Relaxed structures from a DFT study of these cases:
- the reaction O-H* + MoO2Cl2 → O-MoO2Cl* + HCl on wurtzite CoO(0001) with 5.7 bridging OH per nm² (a model of cobalt's native oxide)
- the reaction MoO2Cl2 → MoO2Cl* + Cl* on wurtzite CoO(0001) with 5.7 bridging OH per nm² (a model of cobalt's native oxide)
- MoO2Cl2 adsorbed on wurtzite CoO(0001) with 5.7 bridging OH per nm² (a model of cobalt's native oxide)

They can include metastable forms and reference structures, such as a clean host or a free molecule. Learned potentials proposed many of the starting structures, and made any amorphous part.

A slab (Cl2Co48H16MoO58), relaxed in r2SCAN+rVV10 with the first 40 atoms held:
125
Lattice="12.7368 0 0 -6.3684 11.0304 0 0 0 27.5" pbc="T T F"
H 1.754 0.906 6.001
H 8.122 0.905 6.001
H 0.161 3.662 6
H 6.529 3.664 6.001
H -1.429 6.42 6.001
H 4.937 6.42 6.001
H -3.023 9.176 6.001
H 3.343 9.178 6.001
O 1.616 0.842 6.953
O 7.983 0.842 6.953
O 4.662 0.851 7.036
O 11.029 0.853 7.035
O 0.023 3.598 6.952
O 3.07 3.609 7.035
O 6.391 3.6 6.953
O 9.437 3.61 7.036
O -1.568 6.356 6.953
O 1.477 6.366 7.036
O 4.799 6.357 6.953
O 7.845 6.368 7.035
O -3.161 9.113 6.953
O -0.115 9.124 7.035
O 3.206 9.114 6.953
O 6.253 9.126 7.036
Co -0.131 1.685 7.573
Co 6.238 1.686 7.574
Co -1.722 4.443 7.574
Co 4.645 4.444 7.574
Co -3.314 7.199 7.574
Co 3.053 7.201 7.574
Co -4.906 9.958 7.574
Co 1.46 9.959 7.574
Co 3.228 1.888 7.74
Co 9.595 1.89 7.74
Co 1.635 4.645 7.739
Co 8.002 4.647 7.74
Co 0.044 7.403 7.741
Co 6.411 7.405 7.74
Co -1.55 10.16 7.74
Co 4.818 10.162 7.739
O -0.034 1.825 9.533
O 6.327 1.829 9.511
O -1.666 4.626 9.51
O 4.727 4.583 9.512
O -3.286 7.392 9.517
O 3.127 7.362 9.516
O -4.823 10.132 9.542
O 1.538 10.102 9.52
O 3.169 1.808 9.711
O 9.58 1.872 9.7
O 1.619 4.588 9.696
O 7.978 4.615 9.688
O 0.034 7.342 9.699
O 6.339 7.377 9.675
O -1.546 10.099 9.71
O 4.762 10.177 9.684
Co 7.941 0.924 10.133
Co -0.068 3.682 10.103
Co 6.338 3.679 10.129
Co 4.714 6.43 10.144
Co -1.672 6.477 10.093
Co -3.23 9.219 10.176
Co 3.15 9.208 10.158
Co 1.518 0.92 10.285
Co 4.792 0.925 10.348
Co 6.331 9.227 10.335
Co 3.207 3.659 10.354
Co 9.553 3.707 10.409
Co 1.622 6.428 10.374
Co 7.914 6.459 10.359
Co 0.038 9.175 10.394
Co 11.156 0.969 10.451
O 7.922 0.835 12.049
O 6.324 3.601 12.042
O -0.145 3.723 12.014
O -1.724 6.551 12.014
O 4.691 6.343 12.059
O 3.173 9.146 12.071
O -3.131 9.21 12.132
O 1.515 0.861 12.252
O 4.813 0.899 12.339
O 3.234 3.609 12.346
O 7.841 6.431 12.308
O 6.273 9.172 12.276
O 11.167 0.982 12.406
O 9.532 3.71 12.376
O 1.658 6.362 12.378
O 0.078 9.065 12.406
Co -1.619 4.733 12.748
Co -4.804 10 12.723
Co 6.452 1.844 12.775
Co 1.52 4.458 12.824
Co 4.845 4.586 12.784
Co -3.291 7.379 12.761
Co 3.255 7.386 12.802
Co 1.681 10.111 12.804
Co 3.147 1.75 12.927
Co -0.062 7.164 12.87
Co -1.538 10.056 12.874
Co 9.433 1.798 13.037
Co 0.011 2.007 12.985
Co 7.803 4.548 13.041
Co 6.183 7.298 13.035
Co 4.676 10.099 13.113
O 7.783 2.655 14.096
O 6.169 5.401 14.108
O 4.605 8.191 14.125
O 2.996 10.951 14.109
O -0.712 5.803 14.225
O 0.907 3.292 14.266
O -4.519 9.369 14.572
O -3 6.943 14.743
O 2.872 1.335 14.809
H -0.135 5.275 14.792
H -2.084 6.553 14.809
H 1.524 2.904 14.897
H 7.671 2.581 15.047
H 6.09 5.344 15.063
H 4.566 8.138 15.083
H 2.93 10.928 15.067
H -3.015 7.768 15.248
Cl -1.671 10.01 15.19
Cl -0.089 0.459 15.327
Mo -4.149 10.846 15.512
O -3.992 10.667 17.186

A slab (Cl2Co48H16MoO58), relaxed in r2SCAN+rVV10 with the first 40 atoms held:
125
Lattice="12.7368 0 0 -6.3684 11.0304 0 0 0 27.5" pbc="T T F"
H 1.754 0.906 6.001
H 8.122 0.905 6.001
H 0.161 3.662 6
H 6.529 3.664 6.001
H -1.429 6.42 6.001
H 4.937 6.42 6.001
H -3.023 9.176 6.001
H 3.343 9.178 6.001
O 1.616 0.842 6.953
O 7.983 0.842 6.953
O 4.662 0.851 7.036
O 11.029 0.853 7.035
O 0.023 3.598 6.952
O 3.07 3.609 7.035
O 6.391 3.6 6.953
O 9.437 3.61 7.036
O -1.568 6.356 6.953
O 1.477 6.366 7.036
O 4.799 6.357 6.953
O 7.845 6.368 7.035
O -3.161 9.113 6.953
O -0.115 9.124 7.035
O 3.206 9.114 6.953
O 6.253 9.126 7.036
Co -0.131 1.685 7.573
Co 6.238 1.686 7.574
Co -1.722 4.443 7.574
Co 4.645 4.444 7.574
Co -3.314 7.199 7.574
Co 3.053 7.201 7.574
Co -4.906 9.958 7.574
Co 1.46 9.959 7.574
Co 3.228 1.888 7.74
Co 9.595 1.89 7.74
Co 1.635 4.645 7.739
Co 8.002 4.647 7.74
Co 0.044 7.403 7.741
Co 6.411 7.405 7.74
Co -1.55 10.16 7.74
Co 4.818 10.162 7.739
O 6.344 1.78 9.515
O -0.073 1.901 9.505
O 4.751 4.538 9.516
O -1.683 4.649 9.513
O 3.152 7.291 9.519
O -3.249 7.411 9.521
O 1.568 10.062 9.524
O -4.872 10.189 9.524
O 3.218 1.793 9.714
O 9.48 1.935 9.671
O 1.675 4.566 9.692
O 7.93 4.678 9.694
O 0.038 7.303 9.712
O 6.362 7.424 9.7
O -1.547 10.064 9.702
O 4.75 10.112 9.675
Co 6.351 3.625 10.134
Co -0.062 3.767 10.091
Co 4.765 6.388 10.13
Co 7.934 0.872 10.185
Co 1.509 0.983 10.199
Co 11.071 0.962 10.218
Co -1.672 6.478 10.182
Co 3.148 9.127 10.156
Co -3.276 9.263 10.152
Co 4.821 0.877 10.387
Co 3.237 3.633 10.408
Co 9.515 3.771 10.4
Co 1.633 6.393 10.41
Co 7.95 6.519 10.397
Co 0.041 9.147 10.393
Co 6.353 9.265 10.41
O 6.424 3.449 12.031
O -0.043 3.895 12
O 4.846 6.207 12.031
O 3.231 8.953 12.044
O 8.049 0.71 12.076
O 1.374 1.157 12.13
O -1.747 6.505 12.093
O -3.376 9.374 12.063
O 10.986 0.906 12.152
O 4.92 0.803 12.372
O 3.304 3.551 12.414
O 9.489 3.834 12.351
O 1.719 6.303 12.404
O 7.923 6.576 12.386
O 0.128 9.064 12.386
O 6.34 9.328 12.396
Co -0.259 2.073 12.522
Co -3.196 7.579 12.824
Co 3.186 1.654 12.893
Co 6.575 1.729 12.874
Co 1.601 4.402 12.923
Co 4.971 4.473 12.854
Co 7.801 4.648 12.883
Co -0.019 7.155 12.876
Co 3.378 7.218 12.862
Co 6.213 7.417 12.878
Co -1.614 9.936 12.871
Co 1.783 10.003 12.857
Co 4.626 10.133 12.944
Co -4.832 10.367 12.946
Co 9.499 1.9 12.993
Co -1.594 4.733 12.994
O -1.393 2.806 14.031
O 2.689 0.316 14.215
O 7.958 2.067 14.223
O 6.348 4.793 14.232
O 4.769 7.53 14.239
O -2.204 8.599 14.205
O 3.156 10.271 14.25
O -0.577 5.884 14.278
O 1.146 3.269 14.578
O -0.124 0.368 14.716
H 6.221 5.525 14.846
H -1.634 8.114 14.812
H -3.105 10.886 14.835
H 7.885 2.703 14.942
H 0.014 5.495 14.931
H 4.656 8.241 14.88
H 3.099 10.945 14.941
H 1.85 3.227 15.243
Mo -0.331 1.95 15.306
Cl 10.49 1.714 16.61
Cl 0.931 2.273 17.261

A slab (Cl2Co48H16MoO58, net moment 2 μB), relaxed in r2SCAN+rVV10 with the first 40 atoms held:
125
Lattice="12.7368 0 0 -6.3684 11.0304 0 0 0 27.5" pbc="T T F"
H 1.754 0.906 6.001
H 8.122 0.905 6.001
H 0.161 3.662 6
H 6.529 3.664 6.001
H -1.429 6.42 6.001
H 4.937 6.42 6.001
H -3.023 9.176 6.001
H 3.343 9.178 6.001
O 1.616 0.842 6.953
O 7.983 0.842 6.953
O 4.662 0.851 7.036
O 11.029 0.853 7.035
O 0.023 3.598 6.952
O 3.07 3.609 7.035
O 6.391 3.6 6.953
O 9.437 3.61 7.036
O -1.568 6.356 6.953
O 1.477 6.366 7.036
O 4.799 6.357 6.953
O 7.845 6.368 7.035
O -3.161 9.113 6.953
O -0.115 9.124 7.035
O 3.206 9.114 6.953
O 6.253 9.126 7.036
Co -0.131 1.685 7.573
Co 6.238 1.686 7.574
Co -1.722 4.443 7.574
Co 4.645 4.444 7.574
Co -3.314 7.199 7.574
Co 3.053 7.201 7.574
Co -4.906 9.958 7.574
Co 1.46 9.959 7.574
Co 3.228 1.888 7.74
Co 9.595 1.89 7.74
Co 1.635 4.645 7.739
Co 8.002 4.647 7.74
Co 0.044 7.403 7.741
Co 6.411 7.405 7.74
Co -1.55 10.16 7.74
Co 4.818 10.162 7.739
O 6.369 1.844 9.518
O -0.059 1.867 9.526
O -1.669 4.62 9.51
O 4.734 4.585 9.506
O 3.152 7.309 9.521
O -3.254 7.408 9.518
O 1.534 10.112 9.521
O -4.885 10.167 9.53
O 3.216 1.773 9.695
O 9.582 1.874 9.686
O 1.571 4.567 9.684
O 7.924 4.63 9.683
O 0.02 7.312 9.703
O 6.347 7.368 9.692
O -1.573 10.035 9.693
O 4.758 10.127 9.676
Co 3.134 9.168 10.122
Co 7.964 0.928 10.176
Co 1.506 0.959 10.241
Co -0.107 3.695 10.169
Co 6.308 3.683 10.21
Co 4.742 6.402 10.208
Co -1.679 6.454 10.163
Co -3.3 9.243 10.166
Co 4.848 0.867 10.289
Co 3.196 3.655 10.279
Co 11.148 0.936 10.399
Co 9.514 3.722 10.379
Co 1.619 6.406 10.373
Co 7.951 6.468 10.375
Co 0.036 9.153 10.377
Co 6.33 9.209 10.381
O 3.12 9.049 12.03
O 8.046 0.868 12.087
O 6.253 3.621 12.126
O -0.174 3.748 12.051
O 4.747 6.271 12.122
O -1.776 6.451 12.081
O -3.403 9.414 12.102
O 1.549 1.113 12.187
O 3.239 3.569 12.231
O 5.001 0.72 12.271
O 11.191 0.822 12.315
O 9.478 3.78 12.282
O 7.985 6.498 12.314
O 6.313 9.157 12.345
O 1.654 6.286 12.364
O 0.115 9.034 12.378
Co 3.356 1.687 12.652
Co 6.533 1.846 12.785
Co 1.528 4.37 12.782
Co 3.257 7.301 12.779
Co -3.216 7.557 12.787
Co -1.602 9.881 12.815
Co 1.699 10.111 12.777
Co -4.961 10.309 12.803
Co -0.071 7.115 12.861
Co -0.125 1.983 13.047
Co 4.763 4.553 13.035
Co 7.821 4.568 12.994
Co -1.665 4.67 12.976
Co 6.258 7.273 13.041
Co 4.622 10.013 13.033
Co 9.542 1.804 13.193
O 7.808 2.68 14.107
O 11.045 2.853 14.128
O 6.388 5.497 14.133
O 4.562 8.13 14.089
O 3.04 10.862 14.134
O -2.229 8.59 14.173
O 1.077 3.156 14.298
O -0.647 5.848 14.27
O 3.759 1.3 14.675
H 3.705 0.34 14.809
H -1.66 8.11 14.785
H -0.019 5.409 14.854
H 4.484 8.064 15.044
Cl 0.994 0.121 15.056
H 7.646 2.68 15.054
H -1.528 2.853 15.075
H 6.271 5.402 15.082
H 2.976 10.73 15.082
Cl 3.72 4.269 15.268
Mo 2.236 2.322 15.459
O 1.901 2.402 17.098

A slab (Cl2Co48H16MoO58), relaxed in r2SCAN+rVV10 with the first 40 atoms held:
125
Lattice="12.7368 0 0 -6.3684 11.0304 0 0 0 27.5" pbc="T T F"
H 1.754 0.906 6.001
H 8.122 0.905 6.001
H 0.161 3.662 6
H 6.529 3.664 6.001
H -1.429 6.42 6.001
H 4.937 6.42 6.001
H -3.023 9.176 6.001
H 3.343 9.178 6.001
O 1.616 0.842 6.953
O 7.983 0.842 6.953
O 4.662 0.851 7.036
O 11.029 0.853 7.035
O 0.023 3.598 6.952
O 3.07 3.609 7.035
O 6.391 3.6 6.953
O 9.437 3.61 7.036
O -1.568 6.356 6.953
O 1.477 6.366 7.036
O 4.799 6.357 6.953
O 7.845 6.368 7.035
O -3.161 9.113 6.953
O -0.115 9.124 7.035
O 3.206 9.114 6.953
O 6.253 9.126 7.036
Co -0.131 1.685 7.573
Co 6.238 1.686 7.574
Co -1.722 4.443 7.574
Co 4.645 4.444 7.574
Co -3.314 7.199 7.574
Co 3.053 7.201 7.574
Co -4.906 9.958 7.574
Co 1.46 9.959 7.574
Co 3.228 1.888 7.74
Co 9.595 1.89 7.74
Co 1.635 4.645 7.739
Co 8.002 4.647 7.74
Co 0.044 7.403 7.741
Co 6.411 7.405 7.74
Co -1.55 10.16 7.74
Co 4.818 10.162 7.739
O -0.035 1.839 9.532
O 6.315 1.819 9.518
O -1.667 4.625 9.506
O 4.734 4.577 9.514
O -3.278 7.401 9.509
O 3.141 7.359 9.518
O 1.549 10.101 9.516
O -4.874 10.171 9.527
O 3.195 1.8 9.725
O 9.577 1.881 9.698
O 1.628 4.579 9.695
O 7.977 4.629 9.699
O 0.045 7.335 9.696
O 6.372 7.377 9.687
O -1.541 10.082 9.701
O 4.759 10.176 9.686
Co 7.942 0.925 10.123
Co -0.068 3.694 10.116
Co 6.345 3.672 10.132
Co 4.737 6.43 10.13
Co -1.666 6.475 10.084
Co -3.268 9.251 10.094
Co 3.153 9.203 10.169
Co 1.515 0.943 10.286
Co 4.803 0.891 10.372
Co 11.155 0.973 10.442
Co 3.213 3.657 10.36
Co 9.556 3.716 10.416
Co 1.633 6.42 10.371
Co 7.946 6.467 10.398
Co 0.05 9.17 10.382
Co 6.322 9.229 10.351
O 7.929 0.841 12.037
O 6.332 3.581 12.049
O -0.153 3.751 12.022
O 4.724 6.342 12.046
O -1.738 6.56 11.994
O -3.317 9.336 12.018
O 3.18 9.147 12.086
O 1.541 0.958 12.264
O 6.26 9.157 12.296
O 4.846 0.786 12.388
O 11.159 0.986 12.391
O 3.242 3.613 12.36
O 9.548 3.715 12.383
O 1.676 6.351 12.369
O 7.936 6.454 12.368
O 0.092 9.068 12.39
Co -3.237 7.502 12.724
Co 6.457 1.82 12.785
Co 1.52 4.456 12.846
Co 4.86 4.587 12.777
Co -1.62 4.772 12.799
Co 3.273 7.372 12.787
Co -1.621 9.908 12.832
Co -4.912 10.121 12.784
Co 1.677 10.118 12.793
Co 3.215 1.741 12.892
Co -0.052 7.158 12.86
Co 9.44 1.802 13.031
Co -0.016 2.026 12.976
Co 7.827 4.545 13.034
Co 6.207 7.294 13.03
Co 4.668 10.088 13.16
O 7.782 2.653 14.095
O 6.193 5.402 14.098
O 4.607 8.15 14.135
O 2.971 10.964 14.106
O -0.704 5.86 14.207
O -2.267 8.534 14.208
O 0.855 3.296 14.264
H -3.503 9.246 14.68
O -4.372 9.795 14.676
O 3.146 1.286 14.801
H -0.13 5.344 14.786
H -1.731 8.032 14.834
H 7.694 2.589 15.049
H 1.296 3.059 15.088
H 6.094 5.342 15.051
H 4.542 8.076 15.09
H 2.928 10.955 15.065
Cl 12.422 0.227 15.179
Mo 2.106 0.327 15.835
O -3.316 10.603 16.996
Cl 1.312 2.054 17.22

A slab (Cl2Co48H16MoO58), relaxed in r2SCAN+rVV10 with the first 40 atoms held:
125
Lattice="12.7368 0 0 -6.3684 11.0304 0 0 0 27.5" pbc="T T F"
H 1.754 0.906 6.001
H 8.122 0.905 6.001
H 0.161 3.662 6
H 6.529 3.664 6.001
H -1.429 6.42 6.001
H 4.937 6.42 6.001
H -3.023 9.176 6.001
H 3.343 9.178 6.001
O 1.616 0.842 6.953
O 7.983 0.842 6.953
O 4.662 0.851 7.036
O 11.029 0.853 7.035
O 0.023 3.598 6.952
O 3.07 3.609 7.035
O 6.391 3.6 6.953
O 9.437 3.61 7.036
O -1.568 6.356 6.953
O 1.477 6.366 7.036
O 4.799 6.357 6.953
O 7.845 6.368 7.035
O -3.161 9.113 6.953
O -0.115 9.124 7.035
O 3.206 9.114 6.953
O 6.253 9.126 7.036
Co -0.131 1.685 7.573
Co 6.238 1.686 7.574
Co -1.722 4.443 7.574
Co 4.645 4.444 7.574
Co -3.314 7.199 7.574
Co 3.053 7.201 7.574
Co -4.906 9.958 7.574
Co 1.46 9.959 7.574
Co 3.228 1.888 7.74
Co 9.595 1.89 7.74
Co 1.635 4.645 7.739
Co 8.002 4.647 7.74
Co 0.044 7.403 7.741
Co 6.411 7.405 7.74
Co -1.55 10.16 7.74
Co 4.818 10.162 7.739
O 6.363 1.768 9.522
O -0.087 1.9 9.506
O 4.747 4.532 9.516
O -1.674 4.64 9.51
O 3.153 7.283 9.514
O -3.256 7.405 9.518
O 1.568 10.079 9.52
O -4.86 10.175 9.515
O 3.252 1.796 9.708
O 9.515 1.918 9.685
O 1.656 4.551 9.7
O 7.914 4.684 9.686
O 0.05 7.309 9.706
O 6.351 7.433 9.698
O -1.539 10.07 9.702
O 4.757 10.159 9.685
Co 1.518 0.994 10.136
Co 6.348 3.621 10.145
Co 4.766 6.382 10.134
Co 3.159 9.129 10.125
Co -3.261 9.253 10.143
Co 7.952 0.878 10.186
Co -0.073 3.746 10.153
Co -1.664 6.476 10.169
Co 11.11 0.98 10.32
Co 4.835 0.872 10.404
Co 3.231 3.635 10.411
Co 9.51 3.776 10.367
Co 1.633 6.384 10.403
Co 7.941 6.523 10.395
Co 0.048 9.148 10.39
Co 6.352 9.276 10.395
O 6.406 3.424 12.045
O 4.845 6.194 12.032
O 3.233 8.937 12.023
O 8.101 0.722 12.065
O 1.421 1.137 12.05
O -0.091 3.838 12.054
O -1.749 6.512 12.082
O -3.345 9.371 12.056
O 11.061 0.963 12.271
O 9.427 3.859 12.308
O 4.949 0.789 12.404
O 3.276 3.546 12.424
O 1.713 6.306 12.4
O 7.905 6.593 12.388
O 0.134 9.071 12.384
O 6.33 9.338 12.388
Co 3.201 1.635 12.84
Co -0.124 2.007 12.825
Co -3.197 7.57 12.828
Co -4.814 10.372 12.84
Co 6.617 1.716 12.876
Co 1.557 4.411 12.899
Co 4.947 4.461 12.867
Co 7.767 4.673 12.873
Co -0.023 7.164 12.876
Co 3.374 7.205 12.859
Co 6.194 7.421 12.88
Co -1.597 9.914 12.882
Co 1.795 9.989 12.859
Co 4.591 10.133 12.864
Co 9.489 1.947 12.988
Co -1.632 4.747 12.972
O -1.601 2.924 14.046
O 2.534 0.393 14.223
O 6.334 4.774 14.234
O 4.755 7.524 14.239
O -2.232 8.61 14.218
O 7.991 2.009 14.257
O -0.585 5.92 14.279
O 3.185 10.238 14.253
O 0.934 3.011 14.398
H 1.651 2.532 14.841
H -1.678 8.127 14.842
H 6.221 5.486 14.873
H 4.621 8.252 14.857
H -3.284 10.959 14.863
H 3.098 10.952 14.894
H 7.938 2.676 14.952
H -0.059 5.726 15.068
Mo -0.794 3.001 15.708
O -0.634 1.457 16.318
Cl 9.971 3.81 16.63
Cl 0.506 4.516 16.949

A slab (Cl2Co48H16MoO58), relaxed in r2SCAN+rVV10 with the first 40 atoms held:
125
Lattice="12.7368 0 0 -6.3684 11.0304 0 0 0 27.5" pbc="T T F"
H 1.754 0.906 6.001
H 8.122 0.905 6.001
H 0.161 3.662 6
H 6.529 3.664 6.001
H -1.429 6.42 6.001
H 4.937 6.42 6.001
H -3.023 9.176 6.001
H 3.343 9.178 6.001
O 1.616 0.842 6.953
O 7.983 0.842 6.953
O 4.662 0.851 7.036
O 11.029 0.853 7.035
O 0.023 3.598 6.952
O 3.07 3.609 7.035
O 6.391 3.6 6.953
O 9.437 3.61 7.036
O -1.568 6.356 6.953
O 1.477 6.366 7.036
O 4.799 6.357 6.953
O 7.845 6.368 7.035
O -3.161 9.113 6.953
O -0.115 9.124 7.035
O 3.206 9.114 6.953
O 6.253 9.126 7.036
Co -0.131 1.685 7.573
Co 6.238 1.686 7.574
Co -1.722 4.443 7.574
Co 4.645 4.444 7.574
Co -3.314 7.199 7.574
Co 3.053 7.201 7.574
Co -4.906 9.958 7.574
Co 1.46 9.959 7.574
Co 3.228 1.888 7.74
Co 9.595 1.89 7.74
Co 1.635 4.645 7.739
Co 8.002 4.647 7.74
Co 0.044 7.403 7.741
Co 6.411 7.405 7.74
Co -1.55 10.16 7.74
Co 4.818 10.162 7.739
O -0.012 1.831 9.502
O 6.32 1.823 9.511
O -1.675 4.555 9.53
O 4.716 4.587 9.521
O -3.219 7.367 9.507
O 3.12 7.379 9.533
O -4.836 10.114 9.524
O 1.552 10.109 9.508
O 3.192 1.871 9.686
O 9.575 1.861 9.702
O 1.63 4.601 9.697
O 7.993 4.621 9.709
O 0.008 7.301 9.678
O 6.367 7.379 9.692
O -1.57 10.129 9.669
O 4.751 10.096 9.702
Co 7.921 0.912 10.145
Co -0.032 3.686 10.112
Co 6.325 3.671 10.111
Co -1.648 6.408 10.133
Co 4.717 6.436 10.139
Co -3.211 9.216 10.141
Co 1.579 0.924 10.151
Co 3.1 9.203 10.235
Co 11.174 0.924 10.338
Co 0.001 9.167 10.323
Co 4.764 0.934 10.387
Co 9.542 3.677 10.447
Co 1.605 6.434 10.41
Co 7.969 6.486 10.357
Co 6.359 9.218 10.402
Co 3.196 3.682 10.455
O 1.574 0.889 12.045
O -0.078 3.623 12.025
O 6.366 3.617 12.036
O -1.706 6.324 12.039
O -3.184 9.172 12.046
O 7.942 0.878 12.061
O 4.721 6.377 12.063
O 0.025 9.046 12.225
O 3.021 9.207 12.158
O 4.712 0.899 12.301
O 11.234 0.893 12.289
O 7.973 6.538 12.333
O 3.202 3.652 12.413
O 1.625 6.388 12.383
O 6.373 9.218 12.373
O 9.475 3.625 12.496
Co 6.349 1.789 12.705
Co 0.081 1.873 12.743
Co -1.577 4.576 12.792
Co 4.837 4.594 12.769
Co 7.829 4.651 12.825
Co -3.111 7.431 12.786
Co 3.221 7.396 12.767
Co -4.697 10.136 12.752
Co 9.498 1.679 12.909
Co 1.476 4.506 13.046
Co -0.129 7.235 12.993
Co 6.234 7.322 13.01
Co 4.641 10.067 13.037
Co 1.475 10.154 12.97
Co -1.604 10.004 13.132
Co 3.086 1.741 13.248
O 9.523 0.058 14.13
O 1.364 2.653 14.097
O 6.288 5.339 14.068
O -0.192 5.364 14.072
O -1.72 8.073 14.095
O 4.611 8.163 14.087
O -3.372 10.876 14.076
O 0.078 10.634 14.317
O 7.117 2.178 14.518
H 6.844 3.07 14.778
H -0.309 5.422 15.023
H 6.196 5.379 15.024
H 4.486 8.157 15.039
H -1.782 8.284 15.036
H -3.346 10.761 15.035
H 9.341 0.111 15.073
H 1.273 2.635 15.053
Cl 4.342 2.44 15.524
Mo 6.118 0.786 15.697
Cl -1.799 10.238 16.682
O 7.208 0.81 16.966

A slab (Co48H16O56), relaxed in r2SCAN+rVV10 with the first 40 atoms held:
120
Lattice="12.7368 0 0 -6.3684 11.0304 0 0 0 27.5" pbc="T T F"
H 1.754 0.906 6.001
H 8.122 0.905 6.001
H 0.161 3.662 6
H 6.529 3.664 6.001
H -1.429 6.42 6.001
H 4.937 6.42 6.001
H -3.023 9.176 6.001
H 3.343 9.178 6.001
O 1.616 0.842 6.953
O 7.983 0.842 6.953
O 4.662 0.851 7.036
O 11.029 0.853 7.035
O 0.023 3.598 6.952
O 3.07 3.609 7.035
O 6.391 3.6 6.953
O 9.437 3.61 7.036
O -1.568 6.356 6.953
O 1.477 6.366 7.036
O 4.799 6.357 6.953
O 7.845 6.368 7.035
O -3.161 9.113 6.953
O -0.115 9.124 7.035
O 3.206 9.114 6.953
O 6.253 9.126 7.036
Co -0.131 1.685 7.573
Co 6.238 1.686 7.574
Co -1.722 4.443 7.574
Co 4.645 4.444 7.574
Co -3.314 7.199 7.574
Co 3.053 7.201 7.574
Co -4.906 9.958 7.574
Co 1.46 9.959 7.574
Co 3.228 1.888 7.74
Co 9.595 1.89 7.74
Co 1.635 4.645 7.739
Co 8.002 4.647 7.74
Co 0.044 7.403 7.741
Co 6.411 7.405 7.74
Co -1.55 10.16 7.74
Co 4.818 10.162 7.739
O 6.329 1.836 9.516
O -1.665 4.644 9.519
O 4.75 4.607 9.516
O 3.116 7.321 9.528
O -3.282 7.408 9.513
O -4.836 10.12 9.536
O 1.521 10.098 9.521
O -0.028 1.819 9.552
O 3.14 1.806 9.721
O 9.57 1.847 9.696
O 1.602 4.584 9.697
O 7.972 4.561 9.66
O 0.01 7.303 9.717
O 6.345 7.381 9.66
O -1.552 10.091 9.697
O 4.71 10.167 9.67
Co 7.929 0.916 10.145
Co -0.084 3.683 10.125
Co 3.124 9.173 10.148
Co 6.337 3.682 10.182
Co -1.709 6.48 10.183
Co 4.741 6.453 10.199
Co -3.258 9.215 10.201
Co 1.498 0.867 10.306
Co 4.791 0.929 10.296
Co 3.22 3.692 10.309
Co 7.91 6.41 10.306
Co 6.3 9.225 10.32
Co 11.146 0.945 10.433
Co 9.551 3.692 10.39
Co 1.609 6.413 10.414
Co 0.031 9.14 10.354
O 7.906 0.851 12.069
O 6.354 3.639 12.091
O -0.149 3.753 12.05
O 4.766 6.446 12.108
O -1.881 6.636 12.115
O 3.07 9.124 12.06
O -3.113 9.429 12.137
O 7.839 6.271 12.191
O 6.169 9.297 12.203
O 1.528 0.779 12.343
O 4.831 0.956 12.341
O 3.283 3.663 12.317
O 9.543 3.654 12.334
O 11.171 0.984 12.408
O 1.622 6.342 12.434
O 0.093 8.997 12.443
Co -1.425 10.071 12.532
Co 3.116 1.771 12.554
Co -1.688 4.748 12.729
Co -3.531 7.515 12.716
Co 6.481 1.903 12.814
Co 1.539 4.431 12.842
Co 4.9 4.683 12.793
Co 3.253 7.381 12.815
Co 1.651 10.133 12.828
Co 0.03 1.97 12.86
Co -0.15 7.095 12.928
Co 9.437 1.813 13.034
Co -4.877 9.885 12.959
Co 4.617 10.102 13.029
Co 7.875 4.575 13.232
Co 6.344 7.368 13.211
O -4.775 8.285 13.987
O 4.564 8.266 14.118
O 2.981 10.968 14.109
O 7.831 2.651 14.169
O 0.995 3.102 14.224
O 6.177 5.421 14.179
O -0.831 5.748 14.256
H -0.229 5.23 14.803
H 8.631 6.579 14.849
H 1.59 2.743 14.888
O 8.984 5.662 14.872
H -2.78 5.752 14.88
H 7.762 2.57 15.123
H 6.101 5.353 15.134
H 4.498 8.245 15.076
H 2.931 10.919 15.066
